Relaxed structures from a DFT study of the aqueous equilibrium [Ni(OH)(H2O)5]⁺ ⇌ [Ni(OH)2(H2O)4] + H⁺

They can include metastable forms and fragments. Learned potentials proposed many of the starting structures.

A dissolved species (11 H, 1 Ni and 6 O atoms, charge +1, triplet), relaxed in B3LYP-D4 in a continuum of water:
18
pbc="F F F"
Ni -0.084 -0.078 0.079
O -1.583 -1.009 0.956
O 0.45 -1.797 -1.048
O -1.395 0.65 -1.425
O 1.407 -0.642 1.481
O 1.453 0.931 -0.988
O -0.386 1.684 1.229
H -1.264 -1.469 1.745
H 0.715 -1.612 -1.964
H -0.299 -2.412 -1.117
H -1.196 0.31 -2.312
H -2.305 0.362 -1.244
H 1.477 -1.605 1.586
H 1.234 -0.302 2.374
H 1.208 1.818 -1.299
H 2.254 1.061 -0.455
H -0.455 2.497 0.702
H -1.232 1.614 1.7

A dissolved species (9 H, 1 Ni and 5 O atoms, charge +1, triplet), relaxed in B3LYP-D4 in a continuum of water:
15
pbc="F F F"
Ni 0.423 -0.171 -0.124
O 0.898 1.528 -1.256
O 1.125 -1.395 -1.405
O 0.285 -1.758 1.239
O 0.519 1.078 1.539
O -1.616 0.122 -0.32
H -2.115 -0.014 0.503
H 1.301 -0.982 -2.262
H 0.289 2.277 -1.142
H 0.198 1.985 1.403
H -0.441 -1.706 1.882
H -2.027 -0.475 -0.968
H 0.061 0.758 2.333
H 0.173 -2.612 0.79
H 0.927 1.364 -2.212

A dissolved species (11 H, 1 Ni and 6 O atoms, charge +1, triplet), relaxed in B3LYP-D4 in a continuum of water:
18
pbc="F F F"
Ni -0.066 -0.108 0.096
O -0.353 -0.889 1.882
O 1.962 0.357 0.531
O -0.754 1.775 0.801
O 0.177 0.843 -1.792
O -2.02 -0.627 -0.553
O 0.622 -1.88 -0.845
H -0.341 -1.854 1.822
H 2.239 1.253 0.281
H 2.119 0.299 1.488
H -0.076 2.47 0.786
H -1.018 1.702 1.733
H 0.879 0.446 -2.333
H 0.395 1.788 -1.746
H -2.453 0.061 -1.085
H -2.608 -0.772 0.205
H -0.064 -2.565 -0.898
H 1.361 -2.298 -0.373

A dissolved species (9 H, 1 Ni and 5 O atoms, charge +1, triplet), relaxed in B3LYP-D4 in a continuum of water:
15
pbc="F F F"
Ni 0.217 0.191 -0.273
O -1.861 0.033 -0.416
O 1.974 0.629 -0.853
O 0.145 -0.839 1.52
O 0.289 -1.525 -1.48
O -0.128 2.038 0.658
H -2.333 0.882 -0.388
H -2.187 -0.416 -1.213
H 2.314 1.439 -0.446
H -0.472 -1.59 1.509
H 1.001 -1.215 1.782
H 1.194 -1.859 -1.594
H -0.23 -2.284 -1.166
H -0.608 1.983 1.502
H 0.683 2.534 0.858

A dissolved species with 12 outer waters (35 H, 1 Ni and 18 O atoms, charge +1, triplet), relaxed in B3LYP-D4 in a continuum of water:
54
pbc="F F F"
Ni -0.028 0.022 0.024
O -1.366 -0.965 1.182
O 0.655 -1.806 -0.866
O -1.48 0.252 -1.529
O 1.537 -0.175 1.453
O 1.301 1.054 -1.281
O -0.59 1.902 0.868
H -1.239 -0.745 2.122
H 0.233 -1.895 -1.753
H 0.301 -2.55 -0.319
H -1.268 -0.348 -2.283
H -2.352 -0.035 -1.168
H 1.508 -1.047 1.925
H 1.403 0.495 2.163
H 1.09 2.016 -1.318
H 2.227 0.976 -0.935
H -0.225 2.63 0.314
H -1.572 2.053 0.859
O 1.255 -2.492 2.85
H 1.991 -3.063 3.114
H 0.675 -3.029 2.254
O 0.643 1.679 3.266
H 0.124 1.978 2.48
H 1.075 2.464 3.634
O 3.712 0.396 -0.18
H 3.115 0.138 0.557
H 3.759 -0.415 -0.733
O 0.275 3.574 -1.126
H -0.627 3.529 -1.539
H 0.584 4.489 -1.2
O -2.213 2.921 -1.983
H -2.705 2.965 -1.138
H -1.929 1.98 -2.003
O -3.573 -0.281 0.121
H -4.278 -0.942 0.185
H -2.765 -0.627 0.655
O 3.264 -1.835 -1.801
H 3.702 -2.7 -1.807
H 2.379 -1.979 -1.391
O -0.503 -3.357 1.004
H -0.977 -2.448 1.113
H -1.185 -4.04 0.933
O -0.431 -1.474 -3.355
H -0.76 -2.066 -4.047
H 0.41 -1.065 -3.69
O -3.254 2.339 0.612
H -3.57 1.407 0.493
H -3.776 2.716 1.336
O 1.931 -0.205 -3.715
H 2.53 -0.848 -3.282
H 1.673 0.374 -2.963
O -0.595 -0.708 4.113
H 0.071 -1.363 3.822
H -0.163 0.156 3.954

A dissolved species with 12 outer waters (35 H, 1 Ni and 18 O atoms, charge +1, triplet), relaxed in B3LYP-D4 in a continuum of water:
54
pbc="F F F"
Ni -0.085 -0.196 0.641
O -1.616 -1.198 1.516
O 0.289 -1.865 -0.663
O -1.504 0.703 -0.598
O 1.265 -0.979 2.045
O 1.4 0.834 -0.484
O -0.198 1.616 1.809
H -1.376 -1.551 2.384
H 0.531 -1.552 -1.566
H -0.552 -2.379 -0.74
H -1.511 0.543 -1.571
H -2.416 0.586 -0.263
H 1.868 -1.655 1.665
H 1.817 -0.282 2.463
H 1.097 1.773 -0.554
H 2.304 0.88 -0.06
H -0.15 2.34 1.147
H -1.056 1.757 2.292
O 0.232 3.288 -0.435
H -0.316 3.281 -1.261
H 0.763 4.097 -0.471
O 4.849 -1.479 0.545
H 5.344 -1.602 -0.28
H 4.05 -2.049 0.454
O 2.263 1.402 3.023
H 1.354 1.66 2.739
H 2.332 1.619 3.964
O -1.177 3.129 -2.794
H -1.359 2.188 -3.006
H -2.049 3.552 -2.772
O 3.782 1.055 0.698
H 4.198 0.159 0.687
H 3.446 1.186 1.608
O -2.595 2.066 2.969
H -3.131 1.462 2.396
H -2.691 1.717 3.868
O -1.428 0.339 -3.301
H -0.506 -0.002 -3.317
H -2.013 -0.456 -3.236
O -3.074 -1.795 -2.8
H -2.796 -2.186 -1.936
H -3.063 -2.534 -3.426
O 2.508 -2.913 0.516
H 1.708 -2.706 -0.026
H 2.445 -3.851 0.752
O -3.636 0.329 1.167
H -4.48 -0.144 1.149
H -2.915 -0.357 1.398
O 1.16 -0.472 -2.845
H 1.426 0.115 -2.094
H 1.961 -0.653 -3.359
O -2.214 -2.827 -0.389
H -2.423 -3.726 -0.098
H -2.063 -2.265 0.45

A dissolved species with 12 outer waters (35 H, 1 Ni and 18 O atoms, charge +1, triplet), relaxed in B3LYP-D4 in a continuum of water:
54
pbc="F F F"
Ni 0.04 0.622 0.316
O -1.433 -0.449 1.203
O 0.8 -1.153 -0.583
O -1.127 1.102 -1.386
O 1.361 0.341 1.949
O 1.554 1.826 -0.509
O -0.687 2.469 1.183
H -1.05 -0.982 1.916
H 1.44 -1.001 -1.315
H 0.076 -1.671 -1.02
H -0.893 0.598 -2.203
H -2.105 0.983 -1.246
H 1.035 -0.399 2.519
H 1.382 1.155 2.512
H 1.267 2.299 -1.305
H 2.412 1.376 -0.755
H -0.773 3.129 0.453
H -1.609 2.292 1.496
O -0.869 3.844 -1.19
H -1.013 2.915 -1.487
H -1.697 4.307 -1.388
O -3.099 1.417 1.781
H -2.498 0.596 1.685
H -3.536 1.355 2.643
O 3.806 -0.797 1.246
H 3.461 -1.707 1.162
H 3.012 -0.299 1.548
O 1.196 2.785 3.134
H 0.804 2.826 4.019
H 0.438 2.863 2.507
O -1.135 -2.497 -1.96
H -1.047 -3.451 -2.097
H -1.934 -2.36 -1.378
O 1.963 -2.989 1.099
H 1.914 -3.887 0.737
H 1.529 -2.403 0.432
O 2.246 -0.876 -2.975
H 1.356 -0.679 -3.355
H 2.491 -1.747 -3.323
O -0.405 -0.428 -3.544
H -0.843 -0.32 -4.401
H -0.761 -1.262 -3.149
O -3.782 0.821 -0.873
H -3.732 -0.154 -0.75
H -3.749 1.159 0.048
O 0.427 -1.931 3.109
H 0.973 -2.483 2.499
H 0.694 -2.184 4.005
O 3.819 0.552 -1.157
H 3.888 -0.022 -0.355
H 3.404 -0.008 -1.846
O -3.052 -1.777 -0.275
H -3.561 -2.408 0.253
H -2.4 -1.306 0.37
